Relaxed structures from a DFT study of these cases:
- the reaction O-H* + RuO4 → O-RuO3(OH)* on amorphous Al2O3 with 7.2 OH per nm²
- RuO4 adsorbed on amorphous Al2O3 with 7.2 OH per nm²

They can include metastable forms and reference structures, such as a clean host or a free molecule. Learned potentials proposed many of the starting structures, and made any amorphous part.

A slab (Al36H14O65Ru), relaxed in r2SCAN+rVV10 with the first 52 atoms held:
116
Lattice="10.3634 0 0 -0.0736 10.699 0 0 0 30" pbc="T T F"
H 0.559 4.656 6
H 9.607 0.713 6.198
H 5.632 10.403 6.731
O 0.467 5.129 6.828
O 9.748 10.666 6.761
H 9.216 6.821 7.071
O 5.081 10.394 7.52
H 5.85 3.325 7.611
H 1.074 0.032 7.696
O 8.667 6.339 7.703
O 9.895 2.857 7.856
O 7.309 9.059 7.923
O 7.394 1.112 8.008
O 5.21 2.731 8.013
O 2.407 3.369 8.13
Al 9.449 4.684 8.081
Al 1.776 5.05 8.104
O 2.843 6.349 8.106
Al 8.641 10.293 8.097
O 1.708 0.529 8.281
Al 1.059 2.227 8.485
Al 5.694 1.061 8.626
O 7.882 4.029 8.639
O 9.609 8.793 8.656
Al 8.473 2.212 8.85
Al 5.698 9.097 8.78
Al 8.071 7.672 8.858
O 3.776 9.044 9.201
Al 3.864 3.176 9.336
O 0.419 4.942 9.326
O 9.387 0.712 9.424
Al 3.141 7.388 9.432
O 4.031 1.361 9.509
O 6.329 7.542 9.528
Al 2.936 10.63 9.5
O 5.972 10.427 9.972
Al 6.879 4.149 10.114
O 0.801 2.328 10.245
O 5.134 4.168 10.174
Al 10.305 8.272 10.16
O 1.593 7.613 10.329
O 9.011 7.104 10.36
O 7.605 2.534 10.503
O 2.728 4.054 10.619
Al 0.226 0.58 10.739
O 4.096 6.629 10.674
Al 0.954 4.024 10.782
O 1.936 10.629 10.955
O 7.274 5.504 11.122
Al 5.875 6.843 11.183
O 9.971 9.604 11.252
Al 4.009 4.947 11.604
Al 5.881 10.124 11.643
Al 8.892 5.931 11.703
O 10.068 4.561 11.956
Al 8.014 1.815 12.096
Al 1.992 7.283 12.079
O 9.734 1.307 12.211
O 6.366 8.453 12.192
O 4.384 10.545 12.507
O 6.874 0.554 12.587
O 2.478 5.657 12.566
O 5.236 5.974 12.619
O 0.283 7.441 12.673
Al 2.549 10.407 12.674
O 4.489 3.604 12.815
Al 10.104 9.15 12.904
O 2.754 8.535 13.063
O 2.295 1.468 13.225
O 7.606 3.111 13.192
O 8.624 5.932 13.514
O 0.907 10.241 13.525
Al 0.403 1.226 13.731
Al 3.495 2.545 13.794
Al 6.007 3.34 13.812
Al 9.702 4.362 13.829
Al 7.072 8.514 13.869
Al 5.358 0.23 14.047
O 8.82 8.618 13.951
O 0.189 2.894 14.349
Al 2.257 5.41 14.296
Al 5.143 6.154 14.321
O 5.048 1.91 14.502
Al 9.954 7.059 14.456
O 0.557 5.53 14.556
O 2.582 3.728 14.799
O 6.498 7.153 14.802
O 6.617 9.983 14.796
O 9.417 0.828 14.936
H 1.637 3.349 14.863
O 6.038 4.727 14.934
O 3.501 6.56 14.884
Al 2.845 8.354 14.93
O 3.896 9.985 14.922
Al 7.652 5.641 15.104
O 0.987 8.058 15.169
O 8.649 4.169 15.372
Al 9.214 2.502 15.714
Al 8.028 10.649 15.686
O 8.859 6.769 15.944
H 3.908 10.071 15.893
O 1.843 1.197 15.958
H 0.891 8.28 16.105
O 7.6 1.606 16.266
H 8.571 7.614 16.351
O 2.959 8.588 16.698
O 8.428 9.427 16.85
H 6.971 1.877 16.934
O 10.169 2.438 17.197
H 3.143 7.857 17.284
H 9.04 9.66 17.552
Ru 1.92 1.211 17.658
H 10.278 3.257 17.685
O 3.397 0.461 17.98
O 0.754 0.237 18.393
O 2.108 2.741 18.352

A slab (Al36H14O65Ru), relaxed in r2SCAN+rVV10 with the first 52 atoms held:
116
Lattice="10.3634 0 0 -0.0736 10.699 0 0 0 30" pbc="T T F"
H 0.559 4.656 6
H 9.607 0.713 6.198
H 5.632 10.403 6.731
O 0.467 5.129 6.828
O 9.748 10.666 6.761
H 9.216 6.821 7.071
O 5.081 10.394 7.52
H 5.85 3.325 7.611
H 1.074 0.032 7.696
O 8.667 6.339 7.703
O 9.895 2.857 7.856
O 7.309 9.059 7.923
O 7.394 1.112 8.008
O 5.21 2.731 8.013
O 2.407 3.369 8.13
Al 9.449 4.684 8.081
Al 1.776 5.05 8.104
O 2.843 6.349 8.106
Al 8.641 10.293 8.097
O 1.708 0.529 8.281
Al 1.059 2.227 8.485
Al 5.694 1.061 8.626
O 7.882 4.029 8.639
O 9.609 8.793 8.656
Al 8.473 2.212 8.85
Al 5.698 9.097 8.78
Al 8.071 7.672 8.858
O 3.776 9.044 9.201
Al 3.864 3.176 9.336
O 0.419 4.942 9.326
O 9.387 0.712 9.424
Al 3.141 7.388 9.432
O 4.031 1.361 9.509
O 6.329 7.542 9.528
Al 2.936 10.63 9.5
O 5.972 10.427 9.972
Al 6.879 4.149 10.114
O 0.801 2.328 10.245
O 5.134 4.168 10.174
Al 10.305 8.272 10.16
O 1.593 7.613 10.329
O 9.011 7.104 10.36
O 7.605 2.534 10.503
O 2.728 4.054 10.619
Al 0.226 0.58 10.739
O 4.096 6.629 10.674
Al 0.954 4.024 10.782
O 1.936 10.629 10.955
O 7.274 5.504 11.122
Al 5.875 6.843 11.183
O 9.971 9.604 11.252
Al 4.009 4.947 11.604
Al 5.894 10.124 11.645
Al 8.886 5.94 11.716
O 10.044 4.547 11.951
Al 8.026 1.82 12.086
Al 1.989 7.266 12.08
O 9.751 1.327 12.214
O 6.37 8.444 12.199
O 4.393 10.535 12.505
O 6.894 0.562 12.575
O 2.473 5.644 12.56
O 5.241 5.964 12.615
O 0.264 7.421 12.659
Al 2.556 10.397 12.684
O 4.52 3.559 12.761
Al 10.095 9.126 12.897
O 2.74 8.534 13.052
O 7.661 3.131 13.188
O 2.313 1.428 13.33
O 8.596 5.928 13.537
O 0.886 10.223 13.526
Al 0.408 1.201 13.714
Al 3.5 2.589 13.838
Al 6.023 3.332 13.768
Al 9.625 4.356 13.81
Al 7.064 8.485 13.88
Al 5.346 0.228 14.049
O 8.812 8.632 13.959
O 0.286 2.915 14.34
Al 2.26 5.345 14.303
Al 5.135 6.137 14.312
Al 9.964 7.026 14.441
O 5.085 1.91 14.498
O 0.541 5.493 14.523
H 1.212 3.252 14.663
O 2.64 3.741 14.81
O 3.492 6.567 14.84
O 6.484 7.137 14.836
O 6.619 9.979 14.782
O 9.428 0.902 14.937
O 6.015 4.696 14.921
Al 2.854 8.329 14.921
O 3.884 9.984 14.915
Al 7.635 5.637 15.247
O 0.999 8.038 15.156
O 8.643 4.124 15.371
Al 8.058 10.628 15.637
Al 9.172 2.493 15.871
O 8.921 6.783 15.938
H 3.903 10.047 15.886
H 0.842 8.327 16.063
O 7.624 1.529 16.347
H 8.65 7.626 16.36
O 3.043 8.561 16.686
O 8.497 9.403 16.79
H 6.88 1.801 16.888
O 10.131 2.477 17.295
O 4.217 5.528 17.321
O 7.004 5.497 17.254
H 3.049 7.79 17.253
O 5.544 3.114 17.519
H 0.295 3.239 17.527
H 8.956 9.676 17.586
Ru 5.597 4.757 17.885
O 5.642 4.919 19.552

A slab (Al36H14O65Ru), relaxed in r2SCAN+rVV10 with the first 52 atoms held:
116
Lattice="10.3634 0 0 -0.0736 10.699 0 0 0 30" pbc="T T F"
H 0.559 4.656 6
H 9.607 0.713 6.198
H 5.632 10.403 6.731
O 0.467 5.129 6.828
O 9.748 10.666 6.761
H 9.216 6.821 7.071
O 5.081 10.394 7.52
H 5.85 3.325 7.611
H 1.074 0.032 7.696
O 8.667 6.339 7.703
O 9.895 2.857 7.856
O 7.309 9.059 7.923
O 7.394 1.112 8.008
O 5.21 2.731 8.013
O 2.407 3.369 8.13
Al 9.449 4.684 8.081
Al 1.776 5.05 8.104
O 2.843 6.349 8.106
Al 8.641 10.293 8.097
O 1.708 0.529 8.281
Al 1.059 2.227 8.485
Al 5.694 1.061 8.626
O 7.882 4.029 8.639
O 9.609 8.793 8.656
Al 8.473 2.212 8.85
Al 5.698 9.097 8.78
Al 8.071 7.672 8.858
O 3.776 9.044 9.201
Al 3.864 3.176 9.336
O 0.419 4.942 9.326
O 9.387 0.712 9.424
Al 3.141 7.388 9.432
O 4.031 1.361 9.509
O 6.329 7.542 9.528
Al 2.936 10.63 9.5
O 5.972 10.427 9.972
Al 6.879 4.149 10.114
O 0.801 2.328 10.245
O 5.134 4.168 10.174
Al 10.305 8.272 10.16
O 1.593 7.613 10.329
O 9.011 7.104 10.36
O 7.605 2.534 10.503
O 2.728 4.054 10.619
Al 0.226 0.58 10.739
O 4.096 6.629 10.674
Al 0.954 4.024 10.782
O 1.936 10.629 10.955
O 7.274 5.504 11.122
Al 5.875 6.843 11.183
O 9.971 9.604 11.252
Al 4.009 4.947 11.604
Al 5.893 10.126 11.643
Al 8.892 5.938 11.699
O 10.05 4.549 11.95
Al 8.029 1.816 12.091
Al 1.985 7.267 12.083
O 9.755 1.321 12.226
O 6.374 8.449 12.189
O 4.392 10.529 12.503
O 6.894 0.558 12.576
O 2.475 5.65 12.571
O 5.232 5.974 12.623
O 0.259 7.42 12.659
Al 2.555 10.396 12.674
O 4.522 3.568 12.763
Al 10.096 9.127 12.899
O 2.734 8.531 13.061
O 2.309 1.443 13.246
O 7.646 3.12 13.195
O 8.602 5.925 13.511
O 0.893 10.218 13.531
Al 0.431 1.197 13.738
Al 3.485 2.585 13.808
Al 6.012 3.331 13.78
Al 9.657 4.362 13.8
Al 7.059 8.502 13.869
Al 5.336 0.228 14.049
O 8.81 8.619 13.96
O 0.278 2.917 14.336
Al 2.258 5.355 14.314
Al 5.118 6.142 14.327
O 5.062 1.91 14.495
O 0.536 5.508 14.53
Al 9.949 7.036 14.456
H 1.22 3.253 14.656
O 2.613 3.732 14.778
O 6.482 7.145 14.807
O 6.615 9.985 14.784
O 9.393 0.908 14.927
O 6.041 4.713 14.916
O 3.482 6.572 14.887
Al 2.83 8.342 14.934
O 3.896 9.969 14.917
Al 7.631 5.633 15.096
O 0.965 8.042 15.162
O 8.649 4.143 15.361
Al 8.035 10.641 15.653
Al 9.148 2.501 15.813
O 1.73 1.072 15.9
O 8.847 6.74 15.943
H 3.908 10.065 15.888
H 0.825 8.366 16.061
O 7.596 1.56 16.341
H 8.568 7.587 16.349
O 2.926 8.636 16.699
O 8.493 9.416 16.793
H 6.878 1.806 16.925
O 10.176 2.479 17.229
H 2.984 7.897 17.303
Ru 2.147 1.372 17.52
H 8.958 9.667 17.593
O 3.707 0.737 17.668
H 10.33 3.32 17.663
O 2.318 3.001 17.916
O 1.186 0.524 18.612

A slab (Al36H14O65Ru), relaxed in r2SCAN+rVV10 with the first 52 atoms held:
116
Lattice="10.3634 0 0 -0.0736 10.699 0 0 0 30" pbc="T T F"
H 0.559 4.656 6
H 9.607 0.713 6.198
H 5.632 10.403 6.731
O 0.467 5.129 6.828
O 9.748 10.666 6.761
H 9.216 6.821 7.071
O 5.081 10.394 7.52
H 5.85 3.325 7.611
H 1.074 0.032 7.696
O 8.667 6.339 7.703
O 9.895 2.857 7.856
O 7.309 9.059 7.923
O 7.394 1.112 8.008
O 5.21 2.731 8.013
O 2.407 3.369 8.13
Al 9.449 4.684 8.081
Al 1.776 5.05 8.104
O 2.843 6.349 8.106
Al 8.641 10.293 8.097
O 1.708 0.529 8.281
Al 1.059 2.227 8.485
Al 5.694 1.061 8.626
O 7.882 4.029 8.639
O 9.609 8.793 8.656
Al 8.473 2.212 8.85
Al 5.698 9.097 8.78
Al 8.071 7.672 8.858
O 3.776 9.044 9.201
Al 3.864 3.176 9.336
O 0.419 4.942 9.326
O 9.387 0.712 9.424
Al 3.141 7.388 9.432
O 4.031 1.361 9.509
O 6.329 7.542 9.528
Al 2.936 10.63 9.5
O 5.972 10.427 9.972
Al 6.879 4.149 10.114
O 0.801 2.328 10.245
O 5.134 4.168 10.174
Al 10.305 8.272 10.16
O 1.593 7.613 10.329
O 9.011 7.104 10.36
O 7.605 2.534 10.503
O 2.728 4.054 10.619
Al 0.226 0.58 10.739
O 4.096 6.629 10.674
Al 0.954 4.024 10.782
O 1.936 10.629 10.955
O 7.274 5.504 11.122
Al 5.875 6.843 11.183
O 9.971 9.604 11.252
Al 4.009 4.947 11.604
Al 5.893 10.125 11.643
Al 8.892 5.938 11.699
O 10.05 4.549 11.95
Al 8.029 1.816 12.091
Al 1.985 7.267 12.083
O 9.755 1.321 12.225
O 6.374 8.449 12.189
O 4.392 10.529 12.503
O 6.893 0.558 12.576
O 2.475 5.65 12.571
O 5.232 5.975 12.623
O 0.259 7.419 12.658
Al 2.555 10.396 12.674
O 4.522 3.568 12.763
Al 10.096 9.127 12.899
O 2.734 8.532 13.061
O 2.309 1.443 13.246
O 7.646 3.121 13.195
O 8.601 5.925 13.511
O 0.892 10.218 13.531
Al 0.431 1.197 13.738
Al 3.485 2.585 13.807
Al 6.012 3.331 13.78
Al 9.657 4.361 13.8
Al 7.058 8.502 13.868
Al 5.337 0.228 14.048
O 8.81 8.62 13.96
O 0.278 2.917 14.336
Al 2.258 5.356 14.314
Al 5.117 6.143 14.328
O 5.062 1.91 14.495
O 0.536 5.508 14.53
Al 9.947 7.036 14.455
H 1.221 3.253 14.655
O 2.613 3.732 14.778
O 6.482 7.145 14.807
O 6.615 9.985 14.784
O 9.393 0.908 14.927
O 6.04 4.713 14.917
O 3.481 6.574 14.887
Al 2.828 8.344 14.935
O 3.897 9.969 14.916
Al 7.631 5.633 15.096
O 0.962 8.042 15.16
O 8.649 4.142 15.361
Al 8.036 10.64 15.652
Al 9.148 2.5 15.813
O 1.725 1.072 15.901
O 8.847 6.739 15.943
H 3.909 10.068 15.887
H 0.813 8.389 16.049
O 7.597 1.558 16.343
H 8.568 7.586 16.35
O 2.923 8.643 16.698
O 8.499 9.415 16.79
H 6.876 1.803 16.925
O 10.177 2.478 17.229
H 2.942 7.904 17.305
Ru 2.146 1.382 17.518
H 8.948 9.666 17.599
O 3.708 0.752 17.661
H 10.327 3.32 17.664
O 2.316 3.012 17.91
O 1.194 0.535 18.618

A slab (Al36H14O65Ru), relaxed in r2SCAN+rVV10 with the first 52 atoms held:
116
Lattice="10.3634 0 0 -0.0736 10.699 0 0 0 30" pbc="T T F"
H 0.559 4.656 6
H 9.607 0.713 6.198
H 5.632 10.403 6.731
O 0.467 5.129 6.828
O 9.748 10.666 6.761
H 9.216 6.821 7.071
O 5.081 10.394 7.52
H 5.85 3.325 7.611
H 1.074 0.032 7.696
O 8.667 6.339 7.703
O 9.895 2.857 7.856
O 7.309 9.059 7.923
O 7.394 1.112 8.008
O 5.21 2.731 8.013
O 2.407 3.369 8.13
Al 9.449 4.684 8.081
Al 1.776 5.05 8.104
O 2.843 6.349 8.106
Al 8.641 10.293 8.097
O 1.708 0.529 8.281
Al 1.059 2.227 8.485
Al 5.694 1.061 8.626
O 7.882 4.029 8.639
O 9.609 8.793 8.656
Al 8.473 2.212 8.85
Al 5.698 9.097 8.78
Al 8.071 7.672 8.858
O 3.776 9.044 9.201
Al 3.864 3.176 9.336
O 0.419 4.942 9.326
O 9.387 0.712 9.424
Al 3.141 7.388 9.432
O 4.031 1.361 9.509
O 6.329 7.542 9.528
Al 2.936 10.63 9.5
O 5.972 10.427 9.972
Al 6.879 4.149 10.114
O 0.801 2.328 10.245
O 5.134 4.168 10.174
Al 10.305 8.272 10.16
O 1.593 7.613 10.329
O 9.011 7.104 10.36
O 7.605 2.534 10.503
O 2.728 4.054 10.619
Al 0.226 0.58 10.739
O 4.096 6.629 10.674
Al 0.954 4.024 10.782
O 1.936 10.629 10.955
O 7.274 5.504 11.122
Al 5.875 6.843 11.183
O 9.971 9.604 11.252
Al 4.009 4.947 11.604
Al 5.883 10.122 11.642
Al 8.889 5.93 11.722
O 10.063 4.55 11.962
Al 8.017 1.815 12.09
Al 1.996 7.275 12.075
O 9.737 1.316 12.201
O 6.366 8.45 12.194
O 4.383 10.547 12.501
O 6.874 0.561 12.582
O 2.478 5.65 12.564
O 5.233 5.976 12.615
O 0.285 7.434 12.666
Al 2.55 10.397 12.682
O 4.506 3.591 12.792
Al 10.101 9.14 12.9
O 2.758 8.528 13.057
O 7.647 3.111 13.202
O 2.298 1.445 13.299
O 8.618 5.923 13.541
O 0.897 10.236 13.521
Al 0.38 1.222 13.713
Al 3.517 2.547 13.785
Al 6.031 3.335 13.798
Al 9.66 4.344 13.847
Al 7.073 8.493 13.871
O 8.819 8.62 13.947
Al 5.36 0.227 14.042
Al 2.257 5.394 14.293
Al 5.157 6.14 14.318
O 0.201 2.88 14.392
Al 9.966 7.036 14.433
O 5.065 1.909 14.49
O 0.557 5.503 14.551
H 1.611 3.336 14.803
O 2.576 3.707 14.789
O 6.495 7.151 14.827
O 6.617 9.973 14.785
O 9.419 0.816 14.921
O 6.032 4.708 14.907
O 3.509 6.54 14.878
Al 2.866 8.334 14.923
O 3.886 9.993 14.908
O 1.019 8.036 15.157
Al 7.63 5.648 15.254
O 8.644 4.156 15.41
Al 8.034 10.632 15.668
Al 9.22 2.481 15.76
O 8.93 6.817 15.935
H 3.909 10.039 15.882
H 0.913 8.215 16.1
O 7.61 1.572 16.281
H 8.639 7.667 16.331
O 3.034 8.565 16.691
O 8.417 9.411 16.845
H 7.121 1.817 17.069
O 7.005 5.623 17.245
H 3.263 7.819 17.242
O 10.033 2.43 17.309
H 0.411 3.015 17.466
H 9.008 9.657 17.56
O 9.475 5.008 18.343
Ru 7.821 4.864 18.547
O 7.429 3.226 18.588
O 7.362 5.577 19.996

A slab (Al36H14O65Ru), relaxed in r2SCAN+rVV10 with the first 52 atoms held:
116
Lattice="10.3634 0 0 -0.0736 10.699 0 0 0 30" pbc="T T F"
H 0.559 4.656 6
H 9.607 0.713 6.198
H 5.632 10.403 6.731
O 0.467 5.129 6.828
O 9.748 10.666 6.761
H 9.216 6.821 7.071
O 5.081 10.394 7.52
H 5.85 3.325 7.611
H 1.074 0.032 7.696
O 8.667 6.339 7.703
O 9.895 2.857 7.856
O 7.309 9.059 7.923
O 7.394 1.112 8.008
O 5.21 2.731 8.013
O 2.407 3.369 8.13
Al 9.449 4.684 8.081
Al 1.776 5.05 8.104
O 2.843 6.349 8.106
Al 8.641 10.293 8.097
O 1.708 0.529 8.281
Al 1.059 2.227 8.485
Al 5.694 1.061 8.626
O 7.882 4.029 8.639
O 9.609 8.793 8.656
Al 8.473 2.212 8.85
Al 5.698 9.097 8.78
Al 8.071 7.672 8.858
O 3.776 9.044 9.201
Al 3.864 3.176 9.336
O 0.419 4.942 9.326
O 9.387 0.712 9.424
Al 3.141 7.388 9.432
O 4.031 1.361 9.509
O 6.329 7.542 9.528
Al 2.936 10.63 9.5
O 5.972 10.427 9.972
Al 6.879 4.149 10.114
O 0.801 2.328 10.245
O 5.134 4.168 10.174
Al 10.305 8.272 10.16
O 1.593 7.613 10.329
O 9.011 7.104 10.36
O 7.605 2.534 10.503
O 2.728 4.054 10.619
Al 0.226 0.58 10.739
O 4.096 6.629 10.674
Al 0.954 4.024 10.782
O 1.936 10.629 10.955
O 7.274 5.504 11.122
Al 5.875 6.843 11.183
O 9.971 9.604 11.252
Al 4.009 4.947 11.604
Al 5.893 10.126 11.643
Al 8.892 5.938 11.698
O 10.05 4.549 11.95
Al 8.03 1.815 12.091
Al 1.985 7.267 12.083
O 9.756 1.321 12.226
O 6.373 8.449 12.189
O 4.392 10.528 12.505
O 6.896 0.557 12.576
O 2.475 5.65 12.571
O 5.232 5.974 12.623
O 0.26 7.421 12.66
Al 2.554 10.396 12.674
O 4.522 3.568 12.764
Al 10.095 9.128 12.899
O 2.735 8.531 13.061
O 2.309 1.443 13.246
O 7.647 3.12 13.196
O 8.601 5.925 13.511
O 0.893 10.217 13.531
Al 0.431 1.196 13.739
Al 3.484 2.585 13.808
Al 6.012 3.329 13.781
Al 9.656 4.362 13.8
Al 7.058 8.502 13.868
O 8.809 8.619 13.96
Al 5.333 0.226 14.052
O 0.276 2.917 14.337
Al 2.258 5.355 14.314
Al 5.119 6.141 14.327
O 5.06 1.909 14.496
O 0.536 5.507 14.53
Al 9.949 7.037 14.455
H 1.219 3.253 14.656
O 2.611 3.732 14.779
O 6.481 7.144 14.807
O 6.612 9.984 14.784
O 9.392 0.907 14.927
O 6.041 4.713 14.916
O 3.483 6.571 14.887
Al 2.829 8.341 14.934
O 3.892 9.969 14.92
Al 7.631 5.633 15.096
O 0.966 8.04 15.163
O 8.649 4.144 15.361
Al 8.032 10.642 15.653
Al 9.147 2.501 15.811
O 1.724 1.073 15.897
O 8.847 6.741 15.942
H 3.903 10.064 15.891
H 0.84 8.338 16.073
O 7.593 1.562 16.338
H 8.567 7.588 16.348
O 2.921 8.627 16.701
O 8.485 9.418 16.797
H 6.882 1.806 16.931
O 10.173 2.477 17.228
H 3.017 7.887 17.299
Ru 2.13 1.36 17.522
H 8.972 9.668 17.584
O 3.687 0.717 17.673
H 10.333 3.32 17.658
O 2.31 2.985 17.935
O 1.162 0.506 18.602

A slab (Al36H14O61), relaxed in r2SCAN+rVV10 with the first 52 atoms held:
111
Lattice="10.3634 0 0 -0.0736 10.699 0 0 0 30" pbc="T T F"
H 0.559 4.656 6
H 9.607 0.713 6.198
H 5.632 10.403 6.731
O 0.467 5.129 6.828
O 9.748 10.666 6.761
H 9.216 6.821 7.071
O 5.081 10.394 7.52
H 5.85 3.325 7.611
H 1.074 0.032 7.696
O 8.667 6.339 7.703
O 9.895 2.857 7.856
O 7.309 9.059 7.923
O 7.394 1.112 8.008
O 5.21 2.731 8.013
O 2.407 3.369 8.13
Al 9.449 4.684 8.081
Al 1.776 5.05 8.104
O 2.843 6.349 8.106
Al 8.641 10.293 8.097
O 1.708 0.529 8.281
Al 1.059 2.227 8.485
Al 5.694 1.061 8.626
O 7.882 4.029 8.639
O 9.609 8.793 8.656
Al 8.473 2.212 8.85
Al 5.698 9.097 8.78
Al 8.071 7.672 8.858
O 3.776 9.044 9.201
Al 3.864 3.176 9.336
O 0.419 4.942 9.326
O 9.387 0.712 9.424
Al 3.141 7.388 9.432
O 4.031 1.361 9.509
O 6.329 7.542 9.528
Al 2.936 10.63 9.5
O 5.972 10.427 9.972
Al 6.879 4.149 10.114
O 0.801 2.328 10.245
O 5.134 4.168 10.174
Al 10.305 8.272 10.16
O 1.593 7.613 10.329
O 9.011 7.104 10.36
O 7.605 2.534 10.503
O 2.728 4.054 10.619
Al 0.226 0.58 10.739
O 4.096 6.629 10.674
Al 0.954 4.024 10.782
O 1.936 10.629 10.955
O 7.274 5.504 11.122
Al 5.875 6.843 11.183
O 9.971 9.604 11.252
Al 4.009 4.947 11.604
Al 5.878 10.121 11.641
Al 8.893 5.927 11.705
O 10.07 4.555 11.959
Al 8.004 1.817 12.093
Al 1.992 7.279 12.08
O 9.726 1.316 12.2
O 6.366 8.453 12.194
O 4.38 10.545 12.499
O 6.869 0.554 12.584
O 2.478 5.652 12.565
O 5.235 5.975 12.62
O 0.284 7.436 12.673
Al 2.545 10.401 12.686
O 4.49 3.604 12.81
Al 10.1 9.139 12.902
O 2.749 8.532 13.068
O 7.601 3.119 13.176
O 2.297 1.444 13.296
O 8.629 5.931 13.514
O 0.889 10.242 13.526
Al 0.371 1.228 13.715
Al 3.504 2.549 13.797
Al 6.011 3.342 13.811
Al 9.708 4.351 13.835
Al 7.073 8.514 13.871
Al 5.36 0.234 14.037
O 8.821 8.614 13.957
Al 2.262 5.395 14.296
Al 5.145 6.154 14.323
O 0.223 2.891 14.364
O 5.055 1.912 14.498
Al 9.957 7.052 14.459
O 0.564 5.529 14.556
H 1.616 3.338 14.832
O 2.579 3.714 14.804
O 6.502 7.151 14.802
O 6.619 9.989 14.79
O 9.411 0.845 14.931
O 6.038 4.726 14.933
O 3.499 6.552 14.882
Al 2.856 8.347 14.937
O 3.887 10 14.907
Al 7.655 5.632 15.1
O 0.993 8.057 15.18
O 8.651 4.159 15.354
Al 8.027 10.664 15.682
Al 9.241 2.511 15.777
O 8.861 6.76 15.946
H 3.905 10.074 15.878
H 0.83 8.398 16.067
O 7.602 1.603 16.292
H 8.566 7.603 16.349
O 3.052 8.603 16.688
O 8.421 9.425 16.835
H 7.056 1.851 17.037
O 10.13 2.432 17.255
H 2.979 7.869 17.296
H 0.129 3.228 17.64
H 8.945 9.669 17.599

A slab (Al36H14O65Ru), relaxed in r2SCAN+rVV10 with the first 52 atoms held:
116
Lattice="10.3634 0 0 -0.0736 10.699 0 0 0 30" pbc="T T F"
H 0.559 4.656 6
H 9.607 0.713 6.198
H 5.632 10.403 6.731
O 0.467 5.129 6.828
O 9.748 10.666 6.761
H 9.216 6.821 7.071
O 5.081 10.394 7.52
H 5.85 3.325 7.611
H 1.074 0.032 7.696
O 8.667 6.339 7.703
O 9.895 2.857 7.856
O 7.309 9.059 7.923
O 7.394 1.112 8.008
O 5.21 2.731 8.013
O 2.407 3.369 8.13
Al 9.449 4.684 8.081
Al 1.776 5.05 8.104
O 2.843 6.349 8.106
Al 8.641 10.293 8.097
O 1.708 0.529 8.281
Al 1.059 2.227 8.485
Al 5.694 1.061 8.626
O 7.882 4.029 8.639
O 9.609 8.793 8.656
Al 8.473 2.212 8.85
Al 5.698 9.097 8.78
Al 8.071 7.672 8.858
O 3.776 9.044 9.201
Al 3.864 3.176 9.336
O 0.419 4.942 9.326
O 9.387 0.712 9.424
Al 3.141 7.388 9.432
O 4.031 1.361 9.509
O 6.329 7.542 9.528
Al 2.936 10.63 9.5
O 5.972 10.427 9.972
Al 6.879 4.149 10.114
O 0.801 2.328 10.245
O 5.134 4.168 10.174
Al 10.305 8.272 10.16
O 1.593 7.613 10.329
O 9.011 7.104 10.36
O 7.605 2.534 10.503
O 2.728 4.054 10.619
Al 0.226 0.58 10.739
O 4.096 6.629 10.674
Al 0.954 4.024 10.782
O 1.936 10.629 10.955
O 7.274 5.504 11.122
Al 5.875 6.843 11.183
O 9.971 9.604 11.252
Al 4.009 4.947 11.604
Al 5.852 10.095 11.626
Al 8.9 5.948 11.703
O 10.1 4.607 11.97
Al 8.002 1.75 12.081
Al 1.989 7.296 12.094
O 9.718 1.302 12.167
O 6.345 8.429 12.166
O 4.364 10.554 12.458
O 6.871 0.502 12.555
O 2.487 5.672 12.581
O 5.234 5.958 12.622
O 4.527 3.533 12.733
O 0.284 7.478 12.704
Al 2.541 10.439 12.699
Al 10.09 9.184 12.91
O 2.734 8.565 13.06
O 2.26 1.528 13.247
O 7.618 2.85 13.449
O 8.664 5.971 13.51
O 0.888 10.284 13.529
Al 0.395 1.271 13.676
Al 3.44 2.639 13.841
Al 5.944 3.314 13.821
Al 7.04 8.509 13.833
Al 9.853 4.5 13.869
O 8.786 8.663 13.947
Al 5.279 0.246 14.008
O 0.006 2.888 14.251
Al 2.337 5.425 14.334
Al 5.122 6.153 14.328
O 5.004 1.908 14.519
Al 9.97 7.135 14.491
O 0.634 5.627 14.629
O 9.287 0.784 14.8
O 6.496 7.149 14.779
O 6.494 9.943 14.751
O 3.724 10.128 14.825
O 2.878 3.896 14.874
O 6.06 4.724 14.898
O 3.517 6.678 14.885
Al 2.829 8.418 14.939
Al 8.729 2.513 15.093
Al 7.65 5.695 15.08
O 0.962 8.164 15.205
O 8.667 4.265 15.36
Al 7.922 10.615 15.601
H 3.611 10.369 15.76
O 8.848 6.827 15.941
O 7.412 1.6 16.07
H 0.81 8.553 16.076
O 1.962 1.316 16.212
H 2.061 3.739 16.235
H 8.531 7.666 16.338
H 6.577 1.905 16.431
O 3.011 8.763 16.68
H 0.679 4.213 16.768
O 8.287 9.445 16.818
O 9.753 2.269 17.09
O 1.48 3.752 17.056
H 2.919 8.074 17.337
Ru 0.875 1.513 17.5
H 8.949 9.656 17.483
O 0.333 10.613 17.832
O 1.561 2.007 18.95
